Relaxed structures: I4/mmm Ba3In2O6(001) on Fm-3m NaI(100)

5 cells of Ba3In2O6(001) on 4 of NaI(100), with [120] along [011]; the film is strained by −3.8% and −3.8% in the plane and +3.1% along its normal. The learned potential PET-MAD placed the film on the substrate, for up to three pairs of terminations. DFT then relaxed up to 6 Å on each side of the interface, with the rest of the substrate held and the rest of the film rigid, and the same atoms of each slab alone.

The interface (45 Ba, 24 I, 30 In, 24 Na and 90 O atoms), relaxed in r2SCAN+rVV10:
213
Lattice="9.0239 0 0 0 9.0239 0 0 0 64" pbc="T T F"
I 0.006 4.511 6.952
I 4.518 4.511 6.952
I 0.006 9.023 6.952
I 4.518 9.023 6.952
Na 2.263 2.256 7.125
Na 6.775 2.256 7.125
Na 2.263 6.768 7.125
Na 6.775 6.768 7.125
Na 0.012 0.005 10.162
Na 4.524 0.005 10.162
I 2.259 2.257 10.227
I 6.771 2.257 10.227
Na 0.012 4.517 10.162
Na 4.524 4.517 10.162
I 2.259 6.769 10.227
I 6.771 6.769 10.227
I 0 0 13.384
I 4.512 0 13.384
Na 2.256 2.256 13.384
Na 6.768 2.256 13.384
I 0 4.512 13.384
I 4.512 4.512 13.384
Na 2.256 6.768 13.384
Na 6.768 6.768 13.384
Na 0 0 16.575
Na 4.512 0 16.575
I 2.256 2.256 16.575
I 6.768 2.256 16.575
Na 0 4.512 16.575
Na 4.512 4.512 16.575
I 2.256 6.768 16.575
I 6.768 6.768 16.575
Na 2.241 2.303 19.663
I 4.508 9.017 19.701
I 8.992 9.017 19.695
Na 6.756 2.316 19.782
I 4.491 4.507 19.816
I 9.011 4.512 19.832
Na 2.241 6.717 19.761
Na 6.739 6.699 19.809
Na 4.572 0.096 22.744
Na 0.013 8.982 22.717
I 2.303 2.213 22.767
I 6.787 2.224 23.038
I 6.659 6.728 23.021
I 2.181 6.854 22.982
Na 0.053 4.143 23.588
Na 4.186 4.677 23.567
O 0.08 3.702 25.888
O 3.863 4.929 25.884
O 5.083 1.265 26.058
O 1.514 8.969 26.058
Ba 2.663 2.395 26.225
O 7.304 7.058 26.247
Ba 7.986 0.668 26.309
Ba 6.418 4.346 26.32
Ba 0.89 6.259 26.324
Ba 4.556 7.776 26.289
In 0.022 3.445 28.001
In 3.643 5.103 27.991
In 5.311 1.53 28.107
O 7.175 2.5 28.076
O 2.74 6.989 28.11
In 1.756 8.85 28.123
In 7.241 7.008 28.301
O 1.821 4.33 28.534
O 0.818 1.642 28.59
O 5.391 6.078 28.575
O 4.516 3.346 28.687
O 8.103 5.151 28.729
O 6.317 8.834 28.721
O 3.533 0.638 28.78
O 0.05 7.88 28.807
Ba 2.667 2.496 30.442
Ba 6.293 4.256 30.441
Ba 4.476 7.866 30.442
Ba 8.114 0.715 30.455
Ba 0.935 6.058 30.451
O 3.596 0.668 32.287
O 0.886 1.572 32.288
O 7.206 2.473 32.287
O 4.496 3.377 32.288
O 1.792 4.278 32.287
O 8.106 5.181 32.288
O 5.401 6.083 32.287
O 2.691 6.986 32.288
O 9.011 7.887 32.287
O 6.301 8.791 32.288
In 5.4 1.572 32.741
In 9.01 3.377 32.741
In 3.595 5.182 32.741
In 7.205 6.986 32.741
In 1.791 8.791 32.741
Ba 8.107 0.67 34.527
Ba 2.693 2.475 34.527
Ba 6.303 4.279 34.527
Ba 0.888 6.084 34.527
Ba 4.498 7.889 34.527
O 5.398 1.572 34.853
O 9.008 3.377 34.853
O 3.594 5.181 34.853
O 7.203 6.986 34.853
O 1.789 8.791 34.853
O 8.107 0.668 37.133
O 2.692 2.473 37.133
O 6.302 4.278 37.133
O 0.887 6.083 37.133
O 4.497 7.888 37.133
Ba 5.401 1.572 37.46
Ba 9.011 3.377 37.46
Ba 3.596 5.181 37.46
Ba 7.206 6.986 37.46
Ba 1.792 8.791 37.46
In 8.107 0.669 39.245
In 2.693 2.474 39.245
In 6.302 4.279 39.245
In 0.888 6.084 39.245
In 4.497 7.888 39.245
O 3.595 0.669 39.699
O 0.889 1.571 39.699
O 7.204 2.474 39.699
O 4.498 3.376 39.699
O 1.79 4.279 39.699
O 8.108 5.181 39.699
O 5.399 6.083 39.699
O 2.693 6.985 39.699
O 9.009 7.888 39.699
O 6.303 8.79 39.699
Ba 5.4 1.571 41.546
Ba 9.009 3.376 41.546
Ba 3.595 5.181 41.546
Ba 7.204 6.986 41.546
Ba 1.79 8.791 41.546
O 3.594 0.669 43.394
O 0.889 1.571 43.394
O 7.203 2.474 43.394
O 4.499 3.375 43.394
O 1.789 4.279 43.394
O 8.108 5.18 43.394
O 5.398 6.084 43.394
O 2.694 6.985 43.394
O 9.008 7.888 43.394
O 6.304 8.79 43.394
In 8.107 0.67 43.847
In 2.693 2.474 43.847
In 6.303 4.279 43.847
In 0.888 6.084 43.847
In 4.498 7.889 43.847
Ba 5.4 1.572 45.633
Ba 9.01 3.377 45.633
Ba 3.596 5.182 45.633
Ba 7.205 6.987 45.633
Ba 1.791 8.791 45.633
O 8.106 0.669 45.959
O 2.691 2.474 45.959
O 6.301 4.279 45.959
O 0.886 6.084 45.959
O 4.496 7.889 45.959
O 5.399 1.571 48.24
O 9.009 3.376 48.24
O 3.595 5.18 48.24
O 7.204 6.985 48.24
O 1.79 8.79 48.24
Ba 8.108 0.67 48.566
Ba 2.694 2.474 48.566
Ba 6.303 4.279 48.566
Ba 0.889 6.084 48.566
Ba 4.499 7.889 48.566
In 5.4 1.572 50.351
In 9.009 3.377 50.351
In 3.595 5.181 50.351
In 7.205 6.986 50.351
In 1.79 8.791 50.351
O 3.596 0.669 50.806
O 0.887 1.571 50.806
O 7.205 2.473 50.806
O 4.497 3.376 50.806
O 1.791 4.278 50.806
O 8.107 5.181 50.806
O 5.401 6.083 50.806
O 2.692 6.986 50.806
O 9.01 7.888 50.806
O 6.302 8.791 50.806
Ba 8.106 0.668 52.656
Ba 2.692 2.473 52.656
Ba 6.302 4.277 52.656
Ba 0.887 6.082 52.656
Ba 4.497 7.887 52.656
O 3.597 0.669 54.507
O 0.886 1.571 54.503
O 7.206 2.473 54.507
O 4.496 3.376 54.503
O 1.792 4.278 54.507
O 8.105 5.18 54.503
O 5.402 6.083 54.507
O 2.691 6.985 54.503
O 9.011 7.888 54.507
O 6.301 8.79 54.503
In 5.401 1.572 54.962
In 9.011 3.377 54.962
In 3.597 5.182 54.962
In 7.206 6.987 54.962
In 1.792 8.791 54.962
Ba 8.111 0.667 56.755
Ba 2.697 2.471 56.755
Ba 6.306 4.276 56.755
Ba 0.892 6.081 56.755
Ba 4.501 7.886 56.755
O 5.4 1.573 57.048
O 9.009 3.378 57.048
O 3.595 5.183 57.048
O 7.205 6.988 57.048
O 1.79 8.793 57.048

The strained slab of I4/mmm Ba3In2O6(001) alone (45 Ba, 30 In and 90 O atoms), relaxed in r2SCAN+rVV10:
165
Lattice="9.0239 0 0 0 9.0239 0 0 0 44.8" pbc="T T F"
O 5.394 1.57 6.899
O 9.004 3.375 6.899
O 3.589 5.179 6.899
O 7.199 6.984 6.899
O 1.784 8.789 6.899
Ba 8.104 0.668 7.191
Ba 2.689 2.473 7.191
Ba 6.299 4.277 7.191
Ba 0.885 6.082 7.191
Ba 4.494 7.887 7.191
In 5.396 1.571 8.984
In 9.005 3.376 8.984
In 3.591 5.181 8.984
In 7.2 6.986 8.984
In 1.786 8.79 8.984
O 3.592 0.667 9.441
O 0.881 1.57 9.443
O 7.201 2.471 9.441
O 4.491 3.375 9.443
O 1.787 4.276 9.441
O 8.101 5.179 9.443
O 5.397 6.081 9.441
O 2.686 6.984 9.443
O 9.006 7.886 9.441
O 6.296 8.789 9.443
Ba 8.101 0.668 11.29
Ba 2.687 2.473 11.29
Ba 6.296 4.277 11.29
Ba 0.882 6.082 11.29
Ba 4.492 7.887 11.29
O 3.591 0.667 13.141
O 0.88 1.571 13.141
O 7.2 2.472 13.141
O 4.49 3.376 13.141
O 1.786 4.277 13.141
O 8.1 5.18 13.141
O 5.395 6.082 13.141
O 2.685 6.985 13.141
O 9.005 7.886 13.141
O 6.295 8.79 13.141
In 5.394 1.571 13.595
In 9.004 3.376 13.595
In 3.589 5.181 13.595
In 7.199 6.985 13.595
In 1.785 8.79 13.595
Ba 8.101 0.669 15.38
Ba 2.687 2.474 15.38
Ba 6.297 4.279 15.38
Ba 0.882 6.083 15.38
Ba 4.492 7.888 15.38
O 5.393 1.571 15.707
O 9.002 3.376 15.707
O 3.588 5.18 15.707
O 7.197 6.985 15.707
O 1.783 8.79 15.707
O 8.101 0.667 17.987
O 2.686 2.472 17.987
O 6.296 4.277 17.987
O 0.881 6.082 17.987
O 4.491 7.887 17.987
Ba 5.395 1.571 18.313
Ba 9.005 3.376 18.313
Ba 3.59 5.18 18.313
Ba 7.2 6.985 18.313
Ba 1.786 8.79 18.313
In 8.101 0.668 20.099
In 2.687 2.473 20.099
In 6.296 4.278 20.099
In 0.882 6.083 20.099
In 4.491 7.887 20.099
O 3.589 0.668 20.553
O 0.883 1.57 20.553
O 7.198 2.473 20.553
O 4.492 3.375 20.553
O 1.784 4.278 20.553
O 8.102 5.18 20.553
O 5.393 6.082 20.553
O 2.688 6.984 20.553
O 9.003 7.887 20.553
O 6.297 8.789 20.553
Ba 5.394 1.57 22.399
Ba 9.003 3.375 22.399
Ba 3.589 5.18 22.399
Ba 7.199 6.985 22.399
Ba 1.784 8.79 22.399
O 3.588 0.668 24.247
O 0.883 1.57 24.247
O 7.197 2.473 24.247
O 4.493 3.374 24.247
O 1.783 4.278 24.247
O 8.102 5.179 24.247
O 5.393 6.083 24.247
O 2.688 6.984 24.247
O 9.002 7.887 24.247
O 6.298 8.789 24.247
In 8.101 0.669 24.701
In 2.687 2.474 24.701
In 6.297 4.278 24.701
In 0.882 6.083 24.701
In 4.492 7.888 24.701
Ba 5.394 1.571 26.487
Ba 9.004 3.376 26.487
Ba 3.59 5.181 26.487
Ba 7.199 6.986 26.487
Ba 1.785 8.79 26.487
O 8.1 0.668 26.813
O 2.685 2.473 26.813
O 6.295 4.278 26.813
O 0.88 6.083 26.813
O 4.49 7.888 26.813
O 5.393 1.57 29.093
O 9.003 3.375 29.093
O 3.589 5.179 29.093
O 7.198 6.984 29.093
O 1.784 8.789 29.093
Ba 8.102 0.669 29.42
Ba 2.688 2.473 29.42
Ba 6.298 4.278 29.42
Ba 0.883 6.083 29.42
Ba 4.493 7.888 29.42
In 5.394 1.571 31.205
In 9.003 3.376 31.205
In 3.589 5.18 31.205
In 7.199 6.985 31.205
In 1.784 8.79 31.205
O 3.59 0.668 31.659
O 0.881 1.57 31.659
O 7.199 2.472 31.659
O 4.491 3.375 31.659
O 1.785 4.277 31.659
O 8.101 5.18 31.659
O 5.395 6.082 31.659
O 2.686 6.985 31.659
O 9.004 7.887 31.659
O 6.296 8.79 31.659
Ba 8.1 0.667 33.51
Ba 2.686 2.471 33.51
Ba 6.296 4.276 33.51
Ba 0.881 6.081 33.51
Ba 4.491 7.886 33.51
O 3.591 0.668 35.361
O 0.88 1.57 35.357
O 7.2 2.472 35.361
O 4.49 3.374 35.357
O 1.786 4.277 35.361
O 8.1 5.179 35.357
O 5.396 6.082 35.361
O 2.685 6.984 35.357
O 9.005 7.887 35.361
O 6.295 8.789 35.357
In 5.395 1.571 35.816
In 9.005 3.376 35.816
In 3.591 5.181 35.816
In 7.2 6.986 35.816
In 1.786 8.79 35.816
Ba 8.105 0.666 37.608
Ba 2.691 2.47 37.608
Ba 6.3 4.275 37.608
Ba 0.886 6.08 37.608
Ba 4.495 7.885 37.608
O 5.394 1.572 37.901
O 9.003 3.377 37.901
O 3.589 5.182 37.901
O 7.199 6.987 37.901
O 1.784 8.792 37.901
